Relaxed crystal structures

LiPt2Cu (R3m), relaxed in r2SCAN:
{"group": "R3m", "cell": {"a": 2.722, "c": 25.547}, "sites": [["Pt", "3a", 0, 0, 0], ["Li", "3a", 0, 0, 0.75], ["Pt", "3a", 0, 0, 0.1666], ["Cu", "3a", 0, 0, 0.5834]]}

LiPd2Cu (R-3m), relaxed in r2SCAN:
{"group": "R-3m", "cell": {"a": 2.729, "c": 25.264}, "sites": [["Li", "3a", 0, 0, 0], ["Cu", "3b", 0, 0, 0.5], ["Pd", "6c", 0, 0, 0.2497]]}

LiPd2Cu (P4/mmm), relaxed in r2SCAN:
{"group": "P4/mmm", "cell": {"a": 2.984, "c": 5.89}, "sites": [["Li", "1a", 0, 0, 0], ["Cu", "1b", 0, 0, 0.5], ["Pd", "2h", 0.5, 0.5, 0.2479]]}

LiPt2Cu (Pmm2), relaxed in PBEsol:
{"group": "Pmm2", "cell": {"a": 2.704, "b": 4.238, "c": 4.685}, "sites": [["Li", "1a", 0, 0, 0], ["Cu", "1c", 0.5, 0, 0.4952], ["Pt", "1b", 0, 0.5, 0.341], ["Pt", "1d", 0.5, 0.5, 0.8407]]}

LiPt2Cu (Pmm2), relaxed in r2SCAN:
{"group": "Pmm2", "cell": {"a": 2.722, "b": 4.24, "c": 4.721}, "sites": [["Li", "1a", 0, 0, 0], ["Cu", "1c", 0.5, 0, 0.4947], ["Pt", "1b", 0, 0.5, 0.3396], ["Pt", "1d", 0.5, 0.5, 0.8395]]}

LiPt2Cu (P-3m1), relaxed in r2SCAN:
{"group": "P-3m1", "cell": {"a": 2.725, "c": 8.515}, "sites": [["Li", "1a", 0, 0, 0], ["Cu", "1b", 0, 0, 0.5], ["Pt", "2d", "1/3", "2/3", 0.2506]]}

Pt2CuAg (R-3m), relaxed in PBEsol:
{"group": "R-3m", "cell": {"a": 2.742, "c": 26.754}, "sites": [["Ag", "3a", 0, 0, 0], ["Cu", "3b", 0, 0, 0.5], ["Pt", "6c", 0, 0, 0.2444]]}

Pt2CuAg (P-3m1), relaxed in PBEsol:
{"group": "P-3m1", "cell": {"a": 2.736, "c": 8.972}, "sites": [["Ag", "1a", 0, 0, 0], ["Cu", "1b", 0, 0, 0.5], ["Pt", "2d", "1/3", "2/3", 0.2668]]}

LiPt2Cu (P-6m2), relaxed in r2SCAN:
{"group": "P-6m2", "cell": {"a": 2.72, "c": 8.535}, "sites": [["Li", "1c", "1/3", "2/3", 0], ["Cu", "1f", "2/3", "1/3", 0.5], ["Pt", "2g", 0, 0, 0.2492]]}
